Relaxed structures from a DFT study of the reaction H* + H* → H2(g) (recombinative desorption) at the two atoms of one dimer (Si-H and Si-H) on H-covered Si(001)-2×1, with one Sb atom in the nearest like top site that isn't bonded to the site

They can include metastable forms and reference structures, such as a clean host or a free molecule. Learned potentials proposed many of the starting structures, and made any amorphous part.

A slab (H47SbSi111), relaxed in r2SCAN+rVV10 with the first 64 atoms held:
159
Lattice="15.3748 0 0 0 15.3748 0 0 0 25" pbc="T T F"
H 1.922 0.789 6
H 5.766 0.789 6
H 9.609 0.789 6
H 13.453 0.789 6
H 1.922 3.055 6
H 5.766 3.055 6
H 9.609 3.055 6
H 13.453 3.055 6
H 1.922 4.633 6
H 5.766 4.633 6
H 9.609 4.633 6
H 13.453 4.633 6
H 1.922 6.899 6
H 5.766 6.899 6
H 9.609 6.899 6
H 13.453 6.899 6
H 1.922 8.476 6
H 5.766 8.476 6
H 9.609 8.476 6
H 13.453 8.476 6
H 1.922 10.742 6
H 5.766 10.742 6
H 9.609 10.742 6
H 13.453 10.742 6
H 1.922 12.32 6
H 5.766 12.32 6
H 9.609 12.32 6
H 13.453 12.32 6
H 1.922 14.586 6
H 5.766 14.586 6
H 9.609 14.586 6
H 13.453 14.586 6
Si 1.922 1.922 6.968
Si 5.766 1.922 6.968
Si 9.609 1.922 6.968
Si 13.453 1.922 6.968
Si 1.922 5.766 6.968
Si 5.766 5.766 6.968
Si 9.609 5.766 6.968
Si 13.453 5.766 6.968
Si 1.922 9.609 6.968
Si 5.766 9.609 6.968
Si 9.609 9.609 6.968
Si 13.453 9.609 6.968
Si 1.922 13.453 6.968
Si 5.766 13.453 6.968
Si 9.609 13.453 6.968
Si 13.453 13.453 6.968
Si 0 1.922 8.327
Si 3.844 1.922 8.327
Si 7.687 1.922 8.327
Si 11.531 1.922 8.327
Si 0 5.766 8.327
Si 3.844 5.766 8.327
Si 7.687 5.766 8.327
Si 11.531 5.766 8.327
Si 0 9.609 8.327
Si 3.844 9.609 8.327
Si 7.687 9.609 8.327
Si 11.531 9.609 8.327
Si 0 13.453 8.327
Si 3.844 13.453 8.327
Si 7.687 13.453 8.327
Si 11.531 13.453 8.327
Si 3.877 0 9.684
Si 7.656 0.001 9.685
Si 11.564 0 9.684
Si 15.342 0 9.684
Si 3.876 3.844 9.685
Si 7.653 3.844 9.684
Si 11.564 3.844 9.684
Si 15.341 3.844 9.685
Si 3.877 7.687 9.684
Si 7.656 7.687 9.685
Si 11.564 7.687 9.684
Si 15.342 7.688 9.684
Si 3.875 11.531 9.682
Si 7.654 11.531 9.683
Si 11.565 11.531 9.682
Si 15.341 11.531 9.684
Si 1.922 0 10.958
Si 9.611 0.003 10.962
Si 1.921 3.844 10.959
Si 9.609 3.844 10.955
Si 1.922 7.687 10.958
Si 9.611 7.684 10.962
Si 1.921 11.531 10.958
Si 9.61 11.531 10.954
Si 5.766 0 11.126
Si 13.453 -0.001 11.124
Si 5.765 3.844 11.127
Si 13.451 3.844 11.128
Si 5.766 7.688 11.126
Si 13.453 7.689 11.124
Si 5.763 11.531 11.122
Si 13.452 11.531 11.126
Si 1.921 1.922 12.275
Si 9.611 1.93 12.277
Si 1.921 5.765 12.275
Si 9.611 5.758 12.277
Si 1.921 9.609 12.273
Si 9.609 9.611 12.271
Si 1.921 13.453 12.274
Si 9.61 13.451 12.271
Si 5.763 1.921 12.529
Si 13.451 1.919 12.527
Si 5.763 5.766 12.529
Si 13.451 5.768 12.527
Si 5.763 9.612 12.525
Si 13.452 9.609 12.527
Si 5.763 13.45 12.525
Si 13.452 13.453 12.527
Si 0.108 1.921 13.768
Si 3.733 1.922 13.77
Si 7.8 1.902 13.755
Si 11.419 1.917 13.769
Si 0.108 5.766 13.768
Si 3.733 5.765 13.77
Si 7.801 5.785 13.755
Si 11.419 5.771 13.769
Si 0.108 9.609 13.767
Si 3.733 9.61 13.767
Si 7.795 9.621 13.76
Si 11.42 9.61 13.766
Si 7.795 13.441 13.76
Si 0.108 13.453 13.767
Si 3.733 13.452 13.767
Si 11.42 13.452 13.766
Si 0.717 -0.001 14.987
Si 3.125 -0.001 14.988
Si 0.715 3.844 14.987
Si 3.124 3.844 14.99
Si 10.879 3.844 15.004
Si 0.717 7.688 14.987
Si 3.125 7.688 14.988
Si 8.395 7.704 14.975
Si 10.804 7.692 14.987
Si 0.717 11.531 14.986
Si 3.125 11.531 14.987
Si 8.405 11.531 14.986
Si 10.812 11.531 14.986
Si 8.395 15.358 14.975
Si 10.804 15.37 14.987
Sb 8.252 3.844 15.434
H 0.181 -0.001 16.381
H 3.66 -0.001 16.382
H 0.178 3.844 16.38
H 3.659 3.844 16.383
H 11.517 3.844 16.354
H 0.181 7.688 16.38
H 3.66 7.69 16.381
H 7.853 7.689 16.367
H 11.337 7.691 16.381
H 0.181 11.53 16.38
H 3.66 11.531 16.381
H 7.866 11.531 16.378
H 11.349 11.531 16.38
H 7.853 15.372 16.367
H 11.337 15.371 16.382
